Relaxed structures from a DFT study of H2O adsorbed on bare Al(111)

They can include metastable forms and reference structures, such as a clean host or a free molecule. Learned potentials proposed many of the starting structures, and made any amorphous part.

A slab (Al64H2O), relaxed in r2SCAN+rVV10 with the first 32 atoms held:
67
Lattice="11.281 0 0 -5.6405 9.7697 0 0 0 24" pbc="T T F"
Al 0 1.628 5
Al 2.82 1.628 5
Al 5.641 1.628 5
Al 8.461 1.628 5
Al -1.41 4.071 5
Al 1.41 4.071 5
Al 4.23 4.071 5
Al 7.051 4.071 5
Al -2.82 6.513 5
Al 0 6.513 5
Al 2.82 6.513 5
Al 5.641 6.513 5
Al -4.23 8.956 5
Al -1.41 8.956 5
Al 1.41 8.956 5
Al 4.23 8.956 5
Al 1.41 0.814 7.303
Al 4.23 0.814 7.303
Al 7.051 0.814 7.303
Al 9.871 0.814 7.303
Al 0 3.257 7.303
Al 2.82 3.257 7.303
Al 5.641 3.257 7.303
Al 8.461 3.257 7.303
Al -1.41 5.699 7.303
Al 1.41 5.699 7.303
Al 4.23 5.699 7.303
Al 7.051 5.699 7.303
Al -2.82 8.141 7.303
Al 0 8.141 7.303
Al 2.82 8.141 7.303
Al 5.641 8.141 7.303
Al 2.805 0.004 9.623
Al 5.623 0.011 9.616
Al 8.453 0.004 9.619
Al 11.272 0.005 9.63
Al 4.213 2.45 9.62
Al 9.865 2.45 9.621
Al 1.393 2.45 9.628
Al 7.038 2.451 9.618
Al -0.008 4.911 9.64
Al 2.809 4.889 9.629
Al 5.627 4.895 9.621
Al 8.442 4.894 9.623
Al -1.409 7.325 9.638
Al 1.387 7.321 9.628
Al 4.217 7.336 9.625
Al 7.039 7.337 9.623
Al 5.622 1.641 11.947
Al 8.446 1.637 11.944
Al -1.436 4.074 11.924
Al 4.22 4.074 11.949
Al -2.846 6.517 11.947
Al 2.811 6.518 11.948
Al -1.426 8.97 11.943
Al 1.395 8.975 11.919
Al -0.015 1.632 11.962
Al 2.804 1.635 11.953
Al 1.4 4.071 11.953
Al 7.029 4.078 11.954
Al 5.623 6.52 11.954
Al -4.252 8.965 11.956
Al 4.218 8.963 11.957
Al -0.007 6.534 12.14
O -0.024 6.493 14.226
H 0.379 5.661 14.521
H -0.946 6.48 14.529

A slab (Al64H2O), relaxed in r2SCAN+rVV10 with the first 32 atoms held:
67
Lattice="11.281 0 0 -5.6405 9.7697 0 0 0 24" pbc="T T F"
Al 0 1.628 5
Al 2.82 1.628 5
Al 5.641 1.628 5
Al 8.461 1.628 5
Al -1.41 4.071 5
Al 1.41 4.071 5
Al 4.23 4.071 5
Al 7.051 4.071 5
Al -2.82 6.513 5
Al 0 6.513 5
Al 2.82 6.513 5
Al 5.641 6.513 5
Al -4.23 8.956 5
Al -1.41 8.956 5
Al 1.41 8.956 5
Al 4.23 8.956 5
Al 1.41 0.814 7.303
Al 4.23 0.814 7.303
Al 7.051 0.814 7.303
Al 9.871 0.814 7.303
Al 0 3.257 7.303
Al 2.82 3.257 7.303
Al 5.641 3.257 7.303
Al 8.461 3.257 7.303
Al -1.41 5.699 7.303
Al 1.41 5.699 7.303
Al 4.23 5.699 7.303
Al 7.051 5.699 7.303
Al -2.82 8.141 7.303
Al 0 8.141 7.303
Al 2.82 8.141 7.303
Al 5.641 8.141 7.303
Al 2.803 0.008 9.619
Al 5.627 0.01 9.617
Al 8.452 0.002 9.63
Al 11.27 0.006 9.63
Al 4.214 2.45 9.618
Al 7.041 2.448 9.617
Al 9.865 2.45 9.629
Al 1.393 2.451 9.627
Al -0.007 4.909 9.639
Al 2.811 4.89 9.625
Al 5.626 4.895 9.618
Al 8.445 4.891 9.616
Al -1.409 7.327 9.626
Al 1.385 7.322 9.64
Al 4.214 7.338 9.627
Al 7.035 7.339 9.618
Al 2.804 1.639 11.949
Al 5.623 1.643 11.942
Al -1.433 4.076 11.939
Al 1.401 4.074 11.95
Al 4.22 4.077 11.946
Al 7.03 4.079 11.941
Al -2.848 6.518 11.925
Al 2.812 6.52 11.948
Al 5.623 6.522 11.949
Al -1.428 8.977 11.927
Al 1.395 8.974 11.94
Al -0.015 1.634 11.966
Al 8.447 1.637 11.955
Al -4.25 8.967 11.952
Al 4.218 8.966 11.966
Al -0.032 6.53 12.138
O -0.006 6.521 14.225
H 0.118 5.606 14.527
H 0.772 7.017 14.526

A slab (Al64H2O), relaxed in r2SCAN+rVV10 with the first 32 atoms held:
67
Lattice="11.281 0 0 -5.6405 9.7697 0 0 0 24" pbc="T T F"
Al 0 1.628 5
Al 2.82 1.628 5
Al 5.641 1.628 5
Al 8.461 1.628 5
Al -1.41 4.071 5
Al 1.41 4.071 5
Al 4.23 4.071 5
Al 7.051 4.071 5
Al -2.82 6.513 5
Al 0 6.513 5
Al 2.82 6.513 5
Al 5.641 6.513 5
Al -4.23 8.956 5
Al -1.41 8.956 5
Al 1.41 8.956 5
Al 4.23 8.956 5
Al 1.41 0.814 7.303
Al 4.23 0.814 7.303
Al 7.051 0.814 7.303
Al 9.871 0.814 7.303
Al 0 3.257 7.303
Al 2.82 3.257 7.303
Al 5.641 3.257 7.303
Al 8.461 3.257 7.303
Al -1.41 5.699 7.303
Al 1.41 5.699 7.303
Al 4.23 5.699 7.303
Al 7.051 5.699 7.303
Al -2.82 8.141 7.303
Al 0 8.141 7.303
Al 2.82 8.141 7.303
Al 5.641 8.141 7.303
Al 2.823 0 9.64
Al 8.447 0.01 9.628
Al 11.271 0.011 9.624
Al 1.396 2.446 9.624
Al 7.041 2.443 9.622
Al 9.862 2.446 9.63
Al 4.213 2.454 9.621
Al -0.014 4.891 9.624
Al 2.806 4.891 9.621
Al 5.627 4.892 9.619
Al 8.453 4.889 9.619
Al 1.402 7.334 9.627
Al 4.217 7.339 9.621
Al 7.033 7.338 9.618
Al -1.417 7.35 9.627
Al -0.027 9.763 9.638
Al 2.805 1.647 11.946
Al 5.624 1.647 11.924
Al 7.035 4.078 11.943
Al -2.845 6.515 11.919
Al -0.008 6.516 11.944
Al 2.812 6.52 11.948
Al 5.62 6.522 11.95
Al -4.25 8.961 11.947
Al -0.019 1.641 11.957
Al 8.449 1.639 11.962
Al -1.424 4.077 11.956
Al 1.396 4.081 11.954
Al 4.213 4.084 11.954
Al 1.404 8.963 11.952
Al 4.217 8.966 11.955
Al -1.429 8.948 12.138
O -1.406 8.976 14.223
H -0.5 9.156 14.522
H -1.955 9.713 14.534

A slab (Al64H2O), relaxed in rev-vdW-DF2 with the first 32 atoms held:
67
Lattice="11.4311 0 0 -5.7155 9.8996 0 0 0 24.3192" pbc="T T F"
Al 0 1.65 5.066
Al 2.857 1.65 5.066
Al 5.716 1.65 5.066
Al 8.573 1.65 5.066
Al -1.429 4.125 5.066
Al 1.429 4.125 5.066
Al 4.286 4.125 5.066
Al 7.145 4.125 5.066
Al -2.857 6.6 5.066
Al 0 6.6 5.066
Al 2.857 6.6 5.066
Al 5.716 6.6 5.066
Al -4.286 9.075 5.066
Al -1.429 9.075 5.066
Al 1.429 9.075 5.066
Al 4.286 9.075 5.066
Al 1.429 0.825 7.4
Al 4.286 0.825 7.4
Al 7.145 0.825 7.4
Al 10.002 0.825 7.4
Al 0 3.3 7.4
Al 2.858 3.3 7.4
Al 5.716 3.3 7.4
Al 8.573 3.3 7.4
Al -1.429 5.775 7.4
Al 1.429 5.775 7.4
Al 4.286 5.775 7.4
Al 7.145 5.775 7.4
Al -2.857 8.249 7.4
Al 0 8.249 7.4
Al 2.858 8.249 7.4
Al 5.716 8.249 7.4
Al -1.415 2.466 9.75
Al 4.293 2.469 9.748
Al 7.151 2.47 9.747
Al -2.853 4.948 9.747
Al 5.722 4.95 9.749
Al 1.435 2.47 9.755
Al 2.87 4.945 9.763
Al 0.014 4.962 9.752
Al -4.276 7.424 9.752
Al -1.405 7.412 9.763
Al 1.42 7.404 9.77
Al 4.29 7.424 9.762
Al -5.704 9.892 9.761
Al -2.851 9.89 9.752
Al 0.004 9.897 9.753
Al 2.869 9.887 9.753
Al 0.026 1.635 12.13
Al 2.884 1.637 12.121
Al 5.736 1.642 12.118
Al 8.595 1.635 12.118
Al -1.414 4.106 12.089
Al 1.458 4.108 12.12
Al 4.315 4.112 12.116
Al 7.164 4.113 12.112
Al -2.833 6.585 12.112
Al 2.888 6.587 12.136
Al 5.743 6.588 12.123
Al -4.263 9.063 12.126
Al -1.403 9.066 12.118
Al 1.448 9.07 12.094
Al 4.313 9.063 12.138
Al 0.017 6.565 12.31
O 0.058 6.611 14.432
H 0.993 6.722 14.714
H -0.422 7.413 14.735

A slab (Al64H2O), relaxed in vdW-DF2 with the first 32 atoms held:
67
Lattice="11.5698 0 0 -5.7849 10.0198 0 0 0 24.6144" pbc="T T F"
Al 0 1.67 5.128
Al 2.892 1.67 5.128
Al 5.785 1.67 5.128
Al 8.678 1.67 5.128
Al -1.446 4.175 5.128
Al 1.446 4.175 5.128
Al 4.338 4.175 5.128
Al 7.231 4.175 5.128
Al -2.892 6.68 5.128
Al 0 6.68 5.128
Al 2.892 6.68 5.128
Al 5.785 6.68 5.128
Al -4.338 9.185 5.128
Al -1.446 9.185 5.128
Al 1.446 9.185 5.128
Al 4.338 9.185 5.128
Al 1.446 0.835 7.49
Al 4.338 0.835 7.49
Al 7.231 0.835 7.49
Al 10.124 0.835 7.49
Al 0 3.34 7.49
Al 2.892 3.34 7.49
Al 5.785 3.34 7.49
Al 8.678 3.34 7.49
Al -1.446 5.845 7.49
Al 1.446 5.845 7.49
Al 4.338 5.845 7.49
Al 7.231 5.845 7.49
Al -2.892 8.349 7.49
Al 0 8.349 7.49
Al 2.892 8.349 7.49
Al 5.785 8.349 7.49
Al -1.415 2.489 9.88
Al 1.465 2.495 9.88
Al 4.357 2.49 9.864
Al 7.256 2.489 9.866
Al -2.867 4.996 9.864
Al 0.031 5.015 9.88
Al 2.916 4.993 9.884
Al 5.804 4.999 9.863
Al -4.318 7.507 9.862
Al -1.409 7.495 9.861
Al 1.453 7.487 9.887
Al 4.355 7.505 9.875
Al -5.762 10.007 9.88
Al -2.874 10.006 9.866
Al 0.024 10.003 9.876
Al 2.919 10 9.884
Al -2.847 6.655 12.245
Al 0.047 1.645 12.3
Al 2.938 1.643 12.275
Al 5.825 1.648 12.265
Al 8.723 1.647 12.294
Al 1.494 4.148 12.303
Al 4.386 4.148 12.269
Al -1.402 4.155 12.266
Al 7.272 4.152 12.259
Al 2.94 6.654 12.281
Al 5.831 6.655 12.268
Al -4.293 9.159 12.273
Al -1.4 9.156 12.261
Al 1.488 9.163 12.282
Al 4.387 9.16 12.301
Al 0.035 6.653 12.506
O 0.053 6.658 14.79
H 0.549 5.886 15.13
H 0.516 7.447 15.132

A slab (Al64H2O), relaxed in RPBE with the first 32 atoms held:
67
Lattice="11.4942 0 0 -5.7471 9.9543 0 0 0 24.4536" pbc="T T F"
Al 0 1.659 5.095
Al 2.873 1.659 5.095
Al 5.748 1.659 5.095
Al 8.621 1.659 5.095
Al -1.437 4.148 5.095
Al 1.437 4.148 5.095
Al 4.31 4.148 5.095
Al 7.184 4.148 5.095
Al -2.873 6.636 5.095
Al 0 6.636 5.095
Al 2.873 6.636 5.095
Al 5.748 6.636 5.095
Al -4.31 9.125 5.095
Al -1.437 9.125 5.095
Al 1.437 9.125 5.095
Al 4.31 9.125 5.095
Al 1.437 0.829 7.441
Al 4.31 0.829 7.441
Al 7.184 0.829 7.441
Al 10.058 0.829 7.441
Al 0 3.319 7.441
Al 2.873 3.319 7.441
Al 5.748 3.319 7.441
Al 8.621 3.319 7.441
Al -1.437 5.807 7.441
Al 1.437 5.807 7.441
Al 4.31 5.807 7.441
Al 7.184 5.807 7.441
Al -2.873 8.295 7.441
Al 0 8.295 7.441
Al 2.873 8.295 7.441
Al 5.748 8.295 7.441
Al -1.426 2.483 9.794
Al 1.44 2.487 9.798
Al 4.312 2.486 9.792
Al 7.188 2.485 9.791
Al -2.871 4.977 9.79
Al 0.011 4.993 9.804
Al 2.881 4.975 9.806
Al 5.749 4.979 9.791
Al 1.425 7.449 9.819
Al -4.304 7.467 9.793
Al -1.416 7.456 9.809
Al 4.31 7.466 9.802
Al -5.74 9.95 9.802
Al -2.87 9.948 9.794
Al 2.881 9.945 9.797
Al 0.002 9.953 9.799
Al -1.429 4.136 12.14
Al 1.45 9.127 12.148
Al 0.017 1.65 12.171
Al 2.889 1.652 12.162
Al 5.759 1.656 12.162
Al 8.635 1.651 12.162
Al 1.455 4.137 12.166
Al 4.329 4.139 12.159
Al 7.194 4.141 12.155
Al -2.86 6.627 12.152
Al 2.896 6.629 12.174
Al 5.764 6.63 12.162
Al -4.296 9.119 12.165
Al -1.421 9.123 12.161
Al 4.329 9.118 12.177
Al 0.007 6.616 12.366
O 0.063 6.659 14.624
H 1.011 6.589 14.855
H -0.196 7.567 14.876

The free adsorbate (H2O), relaxed in RPBE:
3
H2O
O 0.026 0.396 0.045
H -0.773 -0.144 -0.055
H 0.747 -0.251 0.011
